Relaxed surfaces of Al5LiSb5I (Pmn21)

Miller indices refer to the conventional cell with roughly a = 4.4 Å, b = 26.4 Å, c = 6.2 Å. A slab's termination, or an adsorbate's site, needn't be the most stable one. Unless it was free, the lattice is the bulk crystal's, which may come from another functional.

A (162) slab (50 Al, 10 I, 10 Li and 50 Sb atoms), relaxed in r2SCAN+rVV10 with the first 24 atoms held:
120
Lattice="10.6786 0 0 -0.0629 30.4377 0 0 0 23.4248" pbc="T T F"
Al 3.484 15.192 11.515
I 7.857 17.979 11.542
Li 10.598 17.983 11.66
Li 7.033 20.621 11.717
I 4.292 20.725 11.662
Al 0.073 2.742 11.845
Sb 8.083 2.74 11.846
Sb 4.518 5.253 11.833
Al 7.187 5.253 11.831
Sb 0.955 7.763 11.819
Al 3.623 7.768 11.82
Al 0.057 10.275 11.801
Sb 8.065 10.284 11.806
Sb 4.516 12.771 11.802
Al 7.187 12.808 11.826
Sb 0.871 15.445 11.751
Sb 0.855 23.08 11.765
Sb 0.97 0.229 11.863
Al 3.639 0.226 11.859
Al 3.469 23.411 11.864
Al 0.042 25.602 11.889
Sb 8.049 25.641 11.91
Sb 4.469 28.15 11.869
Al 7.139 28.158 11.874
I 4.224 20.554 6.93
Sb 7.84 17.665 7.019
Sb 0.814 0.079 7.246
Sb 7.945 2.578 7.229
Sb 4.393 5.079 7.226
Sb 0.842 7.575 7.206
Sb 7.965 10.072 7.187
Sb 4.429 12.594 7.17
Sb 0.911 14.964 7.157
I 0.632 23.409 7.157
Sb 4.284 28.042 7.241
Sb 7.749 25.57 7.262
Li 3.412 23.017 7.443
Li 6.819 20.148 7.522
Al 10.2 17.081 7.732
Al 10.451 2.385 8.025
Al 6.903 4.884 8.009
Al 3.352 7.387 7.997
Al 10.474 9.876 7.977
Al 6.937 12.371 7.971
Al 3.433 14.9 7.976
Al 3.256 30.336 8.041
Al 10.192 25.627 8.106
Al 6.768 27.907 8.051
Al 7.039 16.424 9.152
Li 3.502 19.304 9.228
I 0.73 19.186 9.25
I 7.864 21.966 9.426
Al 3.656 11.575 9.539
Li 10.632 21.853 9.459
Al 7.216 1.557 9.596
Al 3.658 4.05 9.59
Al 0.097 6.556 9.574
Sb 4.542 9.048 9.644
Al 7.22 9.065 9.563
Sb 0.978 11.54 9.63
Sb 8.114 14.043 9.635
Al 0.117 14.072 9.576
Sb 4.435 16.728 9.555
Sb 4.39 24.353 9.577
Al 3.684 26.908 9.611
Al 0.04 29.491 9.613
Sb 4.539 1.523 9.696
Sb 0.981 4.027 9.678
Sb 8.099 6.535 9.662
Al 7.005 24.616 9.676
Sb 8.04 29.47 9.719
Sb 0.977 26.974 9.768
Al 10.61 13.933 13.738
I 4.28 16.756 13.764
Sb 8.051 21.918 13.849
Sb 4.559 9.077 13.938
Li 7.022 16.678 13.857
I 0.804 19.472 13.886
Sb 4.552 1.532 14.008
Sb 0.998 4.036 13.995
Sb 8.121 6.545 13.974
Sb 1.055 11.541 13.958
Sb 7.998 14.141 13.992
Sb 0.94 26.942 14.032
Sb 8.056 29.457 14.023
Al 7.228 1.546 14.104
Al 3.675 4.064 14.098
Al 0.117 6.565 14.083
Al 7.235 9.071 14.076
Li 3.608 19.482 14.124
Al 0.003 22.163 14.121
Sb 4.52 24.42 14.076
Al 3.621 26.949 14.136
Al 0.055 29.467 14.122
Al 3.747 11.636 14.159
Al 7.202 24.413 14.164
Al 6.938 4.897 15.643
Al 3.41 7.421 15.616
Al 10.514 9.882 15.603
Al 6.917 12.329 15.6
Li 10.355 17.678 15.611
Al 6.647 20.678 15.63
Al 10.49 2.387 15.661
Li 3.533 14.92 15.69
Al 10.42 25.304 15.71
Al 6.867 27.808 15.693
Al 3.305 30.318 15.674
Al 3.335 22.779 15.774
I 0.777 15.258 16.032
I 7.74 18.242 16.131
Sb 7.98 2.599 16.447
Sb 4.434 5.12 16.437
Sb 0.905 7.607 16.415
Sb 8.032 10.071 16.418
Sb 0.859 0.094 16.464
Sb 4.5 12.539 16.475
Sb 0.794 23.004 16.503
Sb 7.916 25.526 16.499
Sb 4.355 28.026 16.475
Sb 4.317 20.549 16.639

A (100) slab (30 Al, 6 I, 6 Li and 30 Sb atoms), relaxed in r2SCAN+rVV10:
72
Lattice="6.1835 0 0 0 26.4144 0 0 0 25.1628" pbc="T T F"
Sb 4.926 16.689 6.747
Sb 4.914 21.052 6.821
Sb 4.925 3.263 6.898
Sb 4.951 7.552 6.924
Sb 4.916 25.367 6.862
I 4.367 11.805 6.999
Li 3.286 14.619 7.378
Al 3.694 18.816 7.538
Al 3.649 1.094 7.703
Al 3.65 5.39 7.749
Al 3.653 23.19 7.667
Al 3.448 9.435 7.873
Al 6 16.877 9.097
Al 0.063 20.978 9.142
Al 0.051 3.261 9.242
Li 6.032 12.106 9.194
I 1.306 14.419 9.243
Al 0.049 25.34 9.196
Al 0.075 7.617 9.303
Sb 1.653 18.817 9.263
Sb 1.602 23.168 9.327
Sb 1.61 1.095 9.372
Sb 1.61 5.432 9.414
Sb 1.46 9.893 9.45
Sb 4.627 16.533 11.355
Al 3.207 18.786 11.44
Sb 4.74 20.984 11.386
Sb 4.736 25.333 11.433
Sb 4.744 3.259 11.478
Sb 4.754 7.594 11.527
I 4.406 11.98 11.474
Li 2.945 14.385 11.464
Al 3.182 23.154 11.497
Al 3.179 1.089 11.553
Al 3.179 5.421 11.606
Al 2.963 9.554 11.635
Al 6.054 16.86 13.527
Sb 1.663 18.821 13.636
Al 0.087 20.993 13.557
Al 0.087 25.326 13.609
Sb 1.644 1.081 13.73
Al 0.09 3.261 13.665
Al 0.115 7.629 13.723
Li 6.037 12.029 13.699
I 1.315 14.434 13.689
Sb 1.652 23.155 13.685
Sb 1.648 5.431 13.776
Sb 1.535 9.882 13.808
Sb 4.552 16.522 15.712
Sb 4.702 20.982 15.749
Sb 4.693 3.247 15.835
Sb 4.701 25.319 15.791
Sb 4.745 7.597 15.899
I 4.398 11.996 15.92
Al 3.166 18.798 15.86
Al 3.142 23.153 15.921
Al 3.141 1.074 15.967
Al 3.155 5.436 16.021
Li 2.94 14.309 15.969
Al 2.909 9.538 16.066
Al 0.357 16.979 17.289
Al 0.558 21.025 17.414
Al 0.562 3.224 17.496
Al 0.557 25.32 17.46
Al 0.602 7.598 17.625
Li 0.194 11.795 17.784
I 1.276 14.609 18.163
Sb 1.859 18.862 18.239
Sb 1.824 1.047 18.3
Sb 1.822 5.362 18.342
Sb 1.833 23.151 18.265
Sb 1.834 9.725 18.416

A (162) slab (50 Al, 10 I, 10 Li and 50 Sb atoms), relaxed in r2SCAN+rVV10 with the first 48 atoms held:
120
Lattice="10.6786 0 0 -0.0629 30.4377 0 0 0 25.2027" pbc="T T F"
Al 7.065 12.687 11.265
I 0.759 15.474 11.291
Li 3.5 15.478 11.409
I 7.873 18.22 11.411
Sb 4.452 12.94 11.5
Li 10.613 18.116 11.467
Sb 4.436 20.575 11.515
Sb 0.985 0.235 11.596
Al 3.653 0.237 11.595
Al 0.088 2.748 11.58
Sb 8.099 2.748 11.583
Sb 4.535 5.258 11.569
Al 7.203 5.263 11.57
Sb 0.967 7.779 11.555
Al 3.637 7.77 11.551
Al 0.089 10.303 11.575
Sb 8.096 10.266 11.552
Al 7.049 20.906 11.613
Al 3.622 23.097 11.639
Sb 8.05 25.645 11.618
Al 0.041 25.653 11.624
Sb 4.488 28.162 11.612
Al 7.156 28.159 11.608
Sb 0.951 23.137 11.659
Al 3.516 11.435 13.452
I 7.888 14.221 13.479
Li 10.629 14.226 13.597
I 4.324 16.967 13.599
Al 0.088 6.517 13.738
Sb 8.097 6.527 13.743
Sb 4.547 9.013 13.739
Sb 0.902 11.687 13.688
Li 7.064 16.863 13.655
Sb 0.887 19.322 13.702
Sb 4.55 1.496 13.77
Al 7.218 1.496 13.768
Sb 0.986 4.005 13.756
Al 3.654 4.01 13.757
Al 7.218 9.051 13.763
Al 3.5 19.653 13.801
Al 0.073 21.845 13.827
Sb 8.081 21.884 13.847
Sb 4.501 24.392 13.806
Al 7.171 24.401 13.812
Sb 0.939 26.91 13.8
Al 3.607 26.906 13.796
Al 0.041 29.423 13.782
Sb 8.052 29.42 13.783
Sb 4.45 5.076 6.937
Sb 0.933 7.54 6.93
Sb 8.041 9.923 6.888
Sb 4.446 12.747 6.899
Sb 0.846 0.079 6.964
Sb 7.983 2.571 6.964
Sb 0.623 23.05 7.042
Sb 7.694 25.545 6.955
Sb 4.283 28.016 7.005
Al 6.815 12.141 7.573
Al 6.946 4.877 7.748
Al 3.44 7.384 7.736
Al 10.518 9.796 7.718
Al 10.136 25.304 7.746
Al 10.479 2.385 7.774
Al 6.776 27.842 7.82
Al 3.27 30.324 7.804
Al 2.248 24.367 8.502
I 4.101 16.726 9.035
Sb 7.86 14.098 9.132
Al 3.897 11.691 9.196
I 0.692 19.506 9.179
Sb 7.861 21.73 9.226
Al 7.262 1.547 9.332
Al 3.707 4.067 9.311
Al 0.15 6.564 9.304
Al 7.235 9.032 9.287
Sb 1.158 11.439 9.332
Al 0.089 29.497 9.323
Sb 4.577 1.523 9.431
Sb 1.023 4.027 9.416
Sb 8.147 6.52 9.412
Sb 4.556 9.072 9.402
Li 6.692 16.603 9.437
Li 3.39 19.231 9.407
Al 7.328 24.323 9.351
Sb 0.943 26.841 9.385
Al 3.736 26.959 9.395
Sb 8.08 29.436 9.446
Al 10.467 22.072 9.464
Sb 4.603 24.418 9.526
Al 10.262 13.444 9.753
Al 10.47 2.325 15.378
Al 6.881 4.826 15.38
Al 10.05 18.164 15.427
Al 10.397 25.236 15.428
Al 6.842 27.75 15.414
Al 3.295 30.261 15.399
Al 6.843 20.211 15.467
Al 3.283 22.758 15.459
Al 0.195 9.958 15.636
Li 3.386 15.452 15.648
Sb 8.229 10.518 15.724
I 4.322 12.9 15.751
Al 3.644 7.61 15.905
Li 7.091 13.015 15.936
I 0.666 15.703 15.939
Sb 0.842 0.026 16.146
Sb 7.963 2.532 16.128
Sb 4.389 5.034 16.085
Sb 0.947 7.5 16.076
Sb 4.313 20.443 16.207
Sb 0.768 22.947 16.191
Sb 7.888 25.454 16.184
Sb 4.33 27.958 16.166
Sb 7.695 17.901 16.283
Al 6.496 9.272 17.144
Li 3.565 10.955 17.63
Li 10.086 13.595 17.59
I 0.887 11.358 17.95
I 7.662 14.223 18.178
Sb 4.502 8.488 18.348

A (162) slab (50 Al, 10 I, 10 Li and 50 Sb atoms), relaxed in r2SCAN+rVV10 with the first 48 atoms held:
120
Lattice="10.6786 0 0 -0.0629 30.4377 0 0 0 25.2027" pbc="T T F"
Al 7.065 12.687 11.265
I 0.759 15.474 11.291
Li 3.5 15.478 11.409
I 7.873 18.22 11.411
Sb 4.452 12.94 11.5
Li 10.613 18.116 11.467
Sb 4.436 20.575 11.515
Sb 0.985 0.235 11.596
Al 3.653 0.237 11.595
Al 0.088 2.748 11.58
Sb 8.099 2.748 11.583
Sb 4.535 5.258 11.569
Al 7.203 5.263 11.57
Sb 0.967 7.779 11.555
Al 3.637 7.77 11.551
Al 0.089 10.303 11.575
Sb 8.096 10.266 11.552
Al 7.049 20.906 11.613
Al 3.622 23.097 11.639
Sb 8.05 25.645 11.618
Al 0.041 25.653 11.624
Sb 4.488 28.162 11.612
Al 7.156 28.159 11.608
Sb 0.951 23.137 11.659
Al 3.516 11.435 13.452
I 7.888 14.221 13.479
Li 10.629 14.226 13.597
I 4.324 16.967 13.599
Al 0.088 6.517 13.738
Sb 8.097 6.527 13.743
Sb 4.547 9.013 13.739
Sb 0.902 11.687 13.688
Li 7.064 16.863 13.655
Sb 0.887 19.322 13.702
Sb 4.55 1.496 13.77
Al 7.218 1.496 13.768
Sb 0.986 4.005 13.756
Al 3.654 4.01 13.757
Al 7.218 9.051 13.763
Al 3.5 19.653 13.801
Al 0.073 21.845 13.827
Sb 8.081 21.884 13.847
Sb 4.501 24.392 13.806
Al 7.171 24.401 13.812
Sb 0.939 26.91 13.8
Al 3.607 26.906 13.796
Al 0.041 29.423 13.782
Sb 8.052 29.42 13.783
Sb 4.451 5.071 6.938
Sb 0.933 7.539 6.929
Sb 8.04 9.93 6.89
Sb 4.46 12.755 6.916
Sb 0.848 0.067 6.974
Sb 7.984 2.566 6.966
Sb 7.707 25.534 6.97
Sb 4.283 28.003 7.017
Sb 0.634 23.029 7.068
Al 6.839 12.154 7.587
Al 6.949 4.871 7.746
Al 3.441 7.378 7.731
Al 10.519 9.793 7.715
Al 10.482 2.373 7.775
Al 10.157 25.296 7.753
Al 6.776 27.833 7.821
Al 3.275 30.311 7.807
Al 2.138 24.209 8.767
I 4.108 16.717 9.034
Sb 7.873 14.113 9.143
Al 3.894 11.679 9.207
I 0.69 19.486 9.188
Sb 7.843 21.72 9.231
Al 7.257 1.543 9.335
Al 3.705 4.064 9.313
Al 0.15 6.56 9.305
Al 7.238 9.03 9.289
Sb 1.157 11.439 9.33
Al 0.079 29.488 9.334
Sb 4.573 1.523 9.43
Sb 1.021 4.024 9.415
Sb 8.147 6.519 9.41
Sb 4.559 9.066 9.399
Li 6.701 16.624 9.43
Li 3.39 19.229 9.408
Al 7.327 24.317 9.361
Sb 0.942 26.842 9.397
Al 3.719 26.925 9.401
Sb 8.074 29.436 9.445
Al 10.441 22.052 9.451
Sb 4.597 24.389 9.505
Al 10.281 13.459 9.739
Al 10.473 2.324 15.38
Al 6.882 4.823 15.381
Al 10.047 18.168 15.426
Al 10.394 25.244 15.428
Al 6.843 27.753 15.417
Al 3.297 30.26 15.401
Al 6.843 20.21 15.466
Al 3.292 22.762 15.462
Al 0.194 9.958 15.637
Sb 8.228 10.519 15.723
I 4.323 12.907 15.746
Li 3.39 15.463 15.656
Al 3.645 7.609 15.907
Li 7.093 13.016 15.94
I 0.668 15.704 15.932
Sb 0.843 0.024 16.147
Sb 7.966 2.532 16.129
Sb 4.39 5.034 16.084
Sb 0.947 7.5 16.075
Sb 4.314 20.441 16.208
Sb 0.772 22.952 16.179
Sb 7.885 25.454 16.186
Sb 4.33 27.957 16.168
Sb 7.693 17.899 16.283
Al 6.497 9.275 17.147
Li 3.566 10.957 17.619
Li 10.093 13.604 17.593
I 0.889 11.363 17.946
I 7.666 14.221 18.181
Sb 4.502 8.493 18.349

A (103) slab (60 Al, 12 I, 12 Li and 60 Sb atoms), relaxed in r2SCAN+rVV10 with the first 48 atoms held:
144
Lattice="14.4493 0 0 0 26.4144 0 0 0 24.3868" pbc="T T F"
I 7.82 11.986 10.866
I 0.596 14.428 10.866
Sb 0.69 9.891 11.065
Sb 7.915 16.524 11.065
Sb 0.74 1.087 11.17
Sb 7.965 3.258 11.171
Sb 0.738 5.44 11.166
Sb 7.974 7.596 11.19
Sb 0.749 18.819 11.19
Sb 7.963 20.975 11.166
Sb 0.74 23.156 11.171
Sb 7.964 25.327 11.17
Al 3.277 9.554 11.443
Li 10.502 12.048 11.442
Li 3.277 14.366 11.442
Al 10.502 16.86 11.443
Al 3.367 1.086 11.633
Al 10.593 3.263 11.635
Al 3.367 5.429 11.633
Al 10.592 20.985 11.633
Al 3.368 23.152 11.635
Al 10.592 25.329 11.633
Al 10.604 7.64 11.658
Al 3.379 18.774 11.658
I 3.886 11.986 12.729
I 11.111 14.428 12.729
Sb 11.205 9.891 12.928
Sb 3.98 16.524 12.928
Sb 11.254 1.087 13.032
Sb 4.031 3.258 13.034
Sb 11.253 5.44 13.029
Sb 4.028 20.975 13.029
Sb 11.255 23.156 13.034
Sb 4.03 25.327 13.032
Sb 4.04 7.596 13.053
Sb 11.264 18.819 13.053
Al 13.792 9.554 13.306
Li 6.567 12.048 13.305
Li 13.792 14.366 13.305
Al 6.568 16.86 13.306
Al 13.882 1.086 13.496
Al 6.658 3.263 13.498
Al 13.882 5.429 13.496
Al 6.669 7.64 13.521
Al 13.894 18.774 13.521
Al 6.657 20.985 13.496
Al 13.883 23.152 13.498
Al 6.657 25.329 13.496
I 1.006 11.537 6.935
I 8.231 14.878 6.935
Sb 8.218 9.168 7.029
Sb 0.993 17.246 7.029
Sb 8.478 1.826 7.279
Sb 1.295 3.966 7.281
Sb 8.529 4.818 7.269
Sb 1.329 6.9 7.308
Sb 8.554 19.515 7.308
Sb 1.305 21.596 7.269
Sb 8.519 22.448 7.281
Sb 1.253 24.588 7.279
Li 3.401 12.029 7.758
Li 10.625 14.385 7.758
Al 10.383 9.376 8.252
Al 3.158 17.038 8.252
Al 10.719 1.209 8.435
Al 3.557 3.388 8.427
Al 10.782 23.026 8.427
Al 3.495 25.206 8.435
Al 10.796 5.337 8.451
Al 3.607 7.521 8.458
Al 10.832 18.893 8.458
Al 3.571 21.077 8.451
I 11.555 11.807 8.834
I 4.33 14.608 8.834
Sb 4.587 9.864 9.137
Sb 11.811 16.55 9.137
Sb 4.632 1.075 9.231
Sb 11.856 25.339 9.231
Sb 11.972 7.55 9.3
Li 0.026 11.993 9.322
Li 7.251 14.421 9.322
Sb 4.747 18.864 9.3
Sb 12.081 3.234 9.372
Sb 4.884 5.414 9.375
Al 7.232 9.454 9.42
Al 0.008 16.96 9.42
Sb 12.109 21.001 9.375
Sb 4.856 23.181 9.372
Al 7.385 1.143 9.673
Al 0.292 3.313 9.712
Al 7.538 5.421 9.712
Al 0.252 7.609 9.71
Al 7.477 18.805 9.71
Al 0.314 20.994 9.712
Al 7.517 23.101 9.712
Al 0.16 25.271 9.673
I 14.404 11.866 14.697
I 7.179 14.548 14.697
Sb 7.52 1.079 14.792
Sb 7.247 9.913 14.778
Sb 0.022 16.501 14.778
Sb 0.296 25.336 14.792
Sb 0.172 3.214 14.864
Sb 7.354 5.397 14.884
Sb 0.206 7.629 14.903
Sb 7.431 18.785 14.903
Sb 0.13 21.018 14.884
Sb 7.396 23.201 14.864
Al 9.803 9.548 15.198
Al 2.578 16.867 15.198
Al 2.815 3.331 15.448
Li 2.786 12.045 15.376
Li 10.01 14.37 15.376
Al 10.04 23.083 15.448
Al 10.177 1.124 15.515
Al 9.981 5.44 15.486
Al 2.757 20.975 15.486
Al 2.953 25.29 15.515
Al 2.863 7.658 15.606
Al 10.087 18.756 15.606
Li 12.59 9.855 16.086
Li 5.365 16.56 16.086
Al 5.369 1.157 16.168
Al 12.594 25.258 16.168
Al 12.693 4.1 16.426
Al 12.692 6.667 16.371
Al 5.441 8.931 16.446
Al 12.665 17.484 16.446
Al 5.468 19.747 16.371
Al 5.469 22.314 16.426
Al 5.441 6.338 16.455
Al 12.666 20.076 16.455
I 10.563 11.786 16.569
I 3.338 14.629 16.569
Sb 10.387 7.668 17.009
Sb 3.152 9.871 17.016
Sb 10.377 16.543 17.016
Sb 3.162 18.746 17.009
Sb 3.06 1.11 17.092
Sb 10.352 3.244 17.074
Sb 3.122 5.371 17.075
Sb 10.346 21.043 17.075
Sb 3.127 23.171 17.074
Sb 10.284 25.304 17.092

A (113) slab (60 Al, 12 I, 12 Li and 60 Sb atoms), relaxed in r2SCAN+rVV10 with the first 54 atoms held:
144
Lattice="14.4493 0 0 3.9344 26.48 0 0 0 25.2665" pbc="T T F"
Al 11.146 9.664 10.519
Al 4.023 7.739 10.599
Sb 15.784 16.642 10.632
Li 3.921 12.152 10.693
Li 11.146 14.463 10.857
Sb 8.618 18.923 10.919
Al 3.922 16.951 11.033
Sb 15.831 21.075 11.046
Sb 8.609 23.251 11.204
Al 11.248 18.846 11.382
Sb 15.833 25.417 11.356
Sb 4.674 1.106 11.509
Al 4.011 21.053 11.512
Sb 11.899 3.271 11.663
Al 11.237 23.214 11.667
Sb 4.672 5.447 11.812
Al 4.011 25.385 11.818
Al 7.302 1.072 11.971
Sb 11.908 7.597 11.987
Sb 4.625 9.895 12.024
I 11.755 11.999 11.972
Al 14.527 3.243 12.126
I 4.53 14.435 12.144
Al 7.302 5.404 12.276
Al 7.212 9.533 12.377
Al 14.538 7.608 12.457
Sb 11.849 16.511 12.491
Li 14.436 12.021 12.552
Li 7.211 14.332 12.715
Sb 4.684 18.792 12.777
Al 14.436 16.82 12.891
Sb 11.897 20.944 12.905
Sb 4.675 23.12 13.063
Al 7.314 18.715 13.24
Sb 11.899 25.286 13.214
Sb 0.74 0.975 13.367
Al 14.526 20.922 13.371
Sb 7.965 3.14 13.521
Al 7.303 23.083 13.525
Sb 15.187 5.316 13.67
Al 14.526 25.254 13.676
Al 3.367 0.941 13.829
Sb 7.974 7.466 13.846
I 7.82 11.868 13.831
Sb 15.139 9.764 13.882
Al 10.593 3.112 13.984
I 15.045 14.304 14.002
Al 3.367 5.273 14.135
Al 3.277 9.402 14.236
Al 10.604 7.477 14.315
Sb 7.915 16.38 14.349
Li 10.502 11.889 14.41
Li 3.277 14.201 14.573
Sb 15.199 18.661 14.635
Sb 16.386 19.887 7.108
Sb 9.163 22.075 7.187
Sb 16.378 22.806 7.267
Sb 9.132 24.992 7.426
Li 4.447 14.61 7.647
Sb 12.413 2.097 7.657
Sb 5.21 4.303 7.819
Sb 12.449 5.037 7.848
Sb 12.026 9.972 8.059
I 4.914 12.108 8.06
Sb 5.208 7.216 8.151
I 11.927 14.881 8.18
Al 4.251 19.315 8.18
Al 10.573 17.227 8.412
Al 11.402 21.451 8.355
Al 4.188 23.375 8.446
Al 11.397 25.513 8.625
Sb 5.323 16.945 8.656
Al 0.22 1.455 8.776
Al 7.478 3.611 8.903
Li 7.428 12.147 8.93
Sb 12.441 19.074 8.915
Al 14.713 5.486 9.055
Al 14.197 9.603 9.182
Al 8.001 17.082 9.153
Al 7.519 7.671 9.291
Sb 5.531 21.29 9.262
Li 14.441 14.541 9.431
Al 15.252 19.034 9.445
Sb 12.745 23.41 9.406
Sb 5.273 25.593 9.404
Sb 8.568 1.255 9.556
Al 8.181 21.252 9.585
Al 15.398 23.318 9.754
Sb 1.588 3.384 9.864
Al 8.017 25.479 9.875
Al 11.322 1.273 10.02
Sb 8.826 5.532 10.01
Sb 1.344 7.699 10.047
I 15.574 12.069 9.978
Sb 8.511 9.967 10.113
Al 4.248 3.432 10.203
I 8.346 14.526 10.188
Al 11.477 5.513 10.349
Sb 8.119 20.757 14.728
Al 10.589 16.605 14.91
Sb 15.242 22.965 14.867
Sb 8.039 25.175 15.011
Al 3.367 18.779 15.112
Sb 11.33 0.859 15.173
Sb 4.112 2.981 15.328
Al 10.83 20.643 15.393
Sb 11.282 5.157 15.482
Al 17.849 22.977 15.543
Sb 4.129 7.378 15.67
Sb 11.265 9.666 15.687
Al 10.655 25.053 15.688
Al 13.984 0.808 15.789
I 3.871 11.797 15.758
Al 6.762 2.984 15.948
I 11.107 14.16 15.954
Al 13.886 5.16 16.139
Sb 3.598 16.348 16.121
Al 13.839 9.219 16.151
Al 6.192 15.981 16.345
Al 6.14 21.571 16.292
Al 6.762 7.344 16.396
Li 6.658 11.686 16.435
Al 13.326 23.755 16.521
Al 6.114 24.16 16.508
Li 13.807 14.148 16.578
Al 13.922 17.594 16.658
Al 13.312 26.34 16.659
Sb 11.321 18.31 16.802
Al 2.161 3.782 16.921
Sb 3.79 20.669 16.89
Sb 11.025 22.722 17.046
Al 9.366 5.988 17.111
Al 2.165 6.364 17.105
Al 9.398 8.577 17.236
Sb 3.797 25.05 17.197
Sb 7.041 0.703 17.32
Sb 14.276 2.84 17.474
I 14.349 11.613 17.617
Li 2.092 13.195 17.577
Sb 7.06 4.971 17.669
Sb 14.294 7.241 17.835
Sb 7.115 9.475 17.916
I 7.017 14.116 17.891
Sb 15.733 16.082 17.928

A (123) slab (60 Al, 12 I, 12 Li and 60 Sb atoms), relaxed in r2SCAN+rVV10 with the first 55 atoms held:
144
Lattice="14.4493 0 0 -6.5805 26.6759 0 0 0 25.1923" pbc="T T F"
Al 4.656 23.682 10.527
Li 7.855 12.455 10.63
Sb 8.608 1.379 10.674
Al -2.569 25.838 10.829
Sb 5.269 16.939 10.882
Sb 1.384 3.528 10.979
Li 0.631 14.75 10.954
Al 11.236 1.313 11.133
Sb 8.607 5.689 11.279
Al 7.856 17.219 11.303
Sb -1.897 19.194 11.326
Al 4.012 3.468 11.438
Sb 1.394 7.821 11.604
Sb 5.317 21.332 11.604
Al 11.236 5.613 11.739
Sb 8.559 10.111 11.8
Al 0.733 19.084 11.783
I 1.24 12.213 11.895
Sb -1.906 23.492 11.913
Al 4.023 7.799 12.073
Al 11.146 9.725 12.128
Al 7.946 21.277 12.067
I 8.464 14.632 12.236
Sb 5.318 25.641 12.215
Al 0.722 23.422 12.372
Sb 4.674 1.119 12.518
Li 3.921 12.194 12.475
Sb 1.334 16.679 12.727
Al 7.946 25.578 12.674
Sb 11.899 3.268 12.823
Li -3.304 14.489 12.799
Al 7.302 1.053 12.977
Sb 4.672 5.429 13.123
Al 3.922 16.959 13.148
Sb 8.618 18.933 13.171
Al 0.078 3.208 13.283
Sb 11.908 7.56 13.448
Sb 1.382 21.072 13.448
Al 7.302 5.353 13.584
Sb 4.625 9.85 13.645
Al -3.201 18.824 13.628
I -2.695 11.953 13.74
Sb 8.609 23.231 13.758
Al 0.089 7.539 13.918
Al 4.011 21.017 13.912
Al 7.212 9.465 13.972
I 4.53 14.372 14.081
Sb 1.384 25.381 14.059
Al -3.212 23.162 14.216
Li -0.013 11.934 14.319
Sb 0.74 0.858 14.363
Al 4.011 25.318 14.518
Li 7.211 14.229 14.643
Sb -2.6 16.418 14.571
Sb 7.965 3.008 14.668
Sb -1.489 18.554 7.126
Sb 9.164 4.726 7.294
Sb 5.698 19.693 7.292
Sb 1.953 6.76 7.499
Sb 9.173 7.627 7.657
Li 8.216 15.2 7.706
Sb -1.375 21.421 7.714
Sb 1.914 9.655 7.771
I 8.818 12.671 8.019
Sb 5.567 23.866 8.017
I 1.533 15.396 8.232
Al 4.187 26.218 8.15
Al 0.726 17.938 8.307
Al 3.728 1.476 8.406
Al 11.428 3.948 8.367
Sb -1.314 25.969 8.37
Al 7.928 19.659 8.455
Al 4.229 6.117 8.629
Sb 12.567 1.576 8.694
Al 1.465 26.201 8.838
Al 11.45 8.076 8.851
Li -3.137 12.728 8.943
Al 0.937 21.679 8.938
Sb 5.229 3.694 9.024
Sb 9.141 17.361 8.979
Al 7.94 23.939 9.135
Al 1.063 1.59 9.164
Li 4.057 15.062 9.359
Al -2.726 17.675 9.37
Al 7.96 3.778 9.543
Sb 12.745 5.904 9.492
Sb 2.278 19.528 9.594
Sb -5.241 21.65 9.69
Sb 5.523 8.047 9.806
Al 3.657 9.908 9.779
Sb -2.062 10.345 9.847
Al 4.998 19.374 9.777
Al 0.935 5.907 9.855
I 4.991 12.5 9.874
Al 0.54 9.772 10.063
Sb 1.98 23.818 10.052
Al 8.187 8.025 10.167
I -2.091 15.017 10.188
Al -2.542 21.537 10.175
Sb -5.226 25.895 10.359
Al 3.396 0.82 14.908
Sb 0.861 5.133 14.917
Sb 4.716 18.635 15
Al 0.04 16.647 15.075
Al 10.64 2.912 15.185
Sb 8.183 7.33 15.217
Sb -2.385 20.823 15.199
Al 3.501 4.972 15.53
Sb 0.735 9.643 15.498
Al 7.346 18.433 15.536
I 7.913 11.674 15.574
Sb 4.794 23 15.6
Al 3.272 9.099 15.889
Li 2.895 13.021 15.897
Al 0.238 20.727 15.963
Sb -2.795 25.087 16.043
Al 10.862 7.235 16.067
Al 5.777 7.463 16.055
I 0.479 14.103 16.05
Al 7.483 22.899 16.145
Li 10.708 11.524 16.32
Al 7.123 26.469 16.322
Sb 10.998 0.501 16.403
Al 10.133 15.702 16.395
Al 0.111 25.084 16.457
Al 6.48 2.004 16.593
Al -1.074 5.786 16.59
Al -4.51 20.654 16.611
Sb 7.636 16.056 16.733
Al 2.79 19.346 16.653
Sb 3.92 2.641 16.824
Al -1.059 8.369 16.991
Al 2.821 21.931 17.009
Sb 11.059 4.74 17.071
Sb 0.478 18.282 17.117
Sb 3.757 6.954 17.45
Li 6.418 13.288 17.352
Sb 7.596 20.438 17.428
I 4.157 11.357 17.543
Sb -5.602 24.826 17.535
Sb 11.121 9.252 17.724
Sb 0.48 22.743 17.719
Sb 8.032 0.286 17.861
I -3.382 13.784 17.856
